Relaxed surfaces of Li2MgB4C4 (C2/c)

Miller indices refer to the conventional cell with roughly a = 14.3 Å, b = 5.5 Å, c = 4.7 Å, beta = 89.7°. A slab's termination, or an adsorbate's site, needn't be the most stable one. Unless it was free, the lattice is the bulk crystal's, which may come from another functional.

A (100) slab (16 B, 16 C, 8 Li and 4 Mg atoms), relaxed in r2SCAN+rVV10:
44
Lattice="4.7415 0 0 0 5.4582 0 0 0 28.6458" pbc="T T F"
Li 1.17 0.81 7.467
Li 3.541 4.648 7.467
C 2.764 0.691 8.801
C 0.393 4.767 8.801
B 4.342 0.674 8.879
B 1.969 2.061 8.933
B 4.34 3.397 8.933
B 1.971 4.784 8.879
C 0.394 2.042 9.026
C 2.764 3.416 9.026
Mg 3.564 1.822 10.74
Mg 1.193 3.636 10.74
C 1.989 2.049 12.531
C 4.36 3.409 12.531
B 2.756 0.66 12.594
C 4.334 0.688 12.636
B 0.409 2.035 12.565
B 2.78 3.423 12.565
B 0.385 4.798 12.594
C 1.963 4.77 12.636
Li 1.163 0.676 14.341
Li 3.586 2.053 14.305
Li 1.216 3.405 14.305
Li 3.534 4.782 14.341
C 0.416 2.041 16.01
C 2.787 3.417 16.01
C 2.76 0.68 16.115
B 4.341 0.694 16.081
B 1.994 2.069 16.051
B 4.365 3.389 16.051
C 0.39 4.778 16.115
B 1.97 4.764 16.081
Mg 1.186 0.907 17.906
Mg 3.557 4.551 17.906
C 4.356 0.687 19.619
C 1.986 4.771 19.619
B 2.781 0.668 19.712
B 0.41 4.79 19.712
C 1.986 2.038 19.844
B 0.408 2.055 19.766
B 2.778 3.403 19.766
C 4.357 3.42 19.844
Li 3.58 1.919 21.179
Li 1.209 3.539 21.179

A (100) slab (24 B, 24 C, 12 Li and 6 Mg atoms), relaxed in r2SCAN+rVV10 with the first 26 atoms held:
66
Lattice="4.7415 0 0 0 5.4582 0 0 0 35.7901" pbc="T T F"
Li 1.16 0.674 14.341
Li 3.59 2.055 14.304
Li 1.219 3.403 14.304
Li 3.531 4.784 14.341
C 0.416 2.041 16.002
B 1.994 2.07 16.046
C 2.787 3.417 16.002
B 4.365 3.389 16.046
C 2.761 0.68 16.122
B 4.341 0.694 16.083
C 0.391 4.778 16.122
B 1.97 4.764 16.083
Mg 1.185 0.918 17.895
Mg 3.556 4.54 17.895
B 2.772 0.694 19.707
C 4.351 0.68 19.668
B 0.376 2.07 19.744
B 2.747 3.389 19.744
B 0.401 4.764 19.707
C 1.98 4.778 19.668
C 1.954 2.041 19.788
C 4.325 3.417 19.788
Li 1.211 0.674 21.449
Li 3.582 4.784 21.449
Li 3.522 2.055 21.486
Li 1.151 3.403 21.486
Li 1.171 0.81 7.468
Li 3.541 4.648 7.468
C 2.765 0.691 8.802
C 0.394 4.767 8.802
B 4.343 0.674 8.881
B 1.97 2.062 8.935
B 4.341 3.396 8.935
B 1.972 4.784 8.881
C 0.394 2.042 9.028
C 2.765 3.416 9.028
Mg 3.564 1.821 10.74
Mg 1.193 3.637 10.74
C 1.99 2.05 12.531
C 4.36 3.409 12.531
B 2.756 0.66 12.596
C 4.334 0.688 12.639
B 0.41 2.035 12.565
B 2.78 3.423 12.565
B 0.385 4.798 12.596
C 1.963 4.77 12.639
C 2.778 0.688 23.152
B 4.356 0.66 23.194
B 1.961 2.035 23.226
B 4.332 3.423 23.226
C 0.407 4.77 23.152
B 1.985 4.798 23.194
C 0.381 2.05 23.259
C 2.752 3.409 23.259
Mg 3.548 1.821 25.05
Mg 1.177 3.637 25.05
C 1.976 2.042 26.762
C 4.347 3.416 26.762
B 2.769 0.674 26.909
B 0.4 2.062 26.855
B 2.771 3.396 26.855
B 0.399 4.784 26.909
C 4.348 0.691 26.988
C 1.977 4.767 26.988
Li 1.2 0.81 28.322
Li 3.571 4.648 28.322
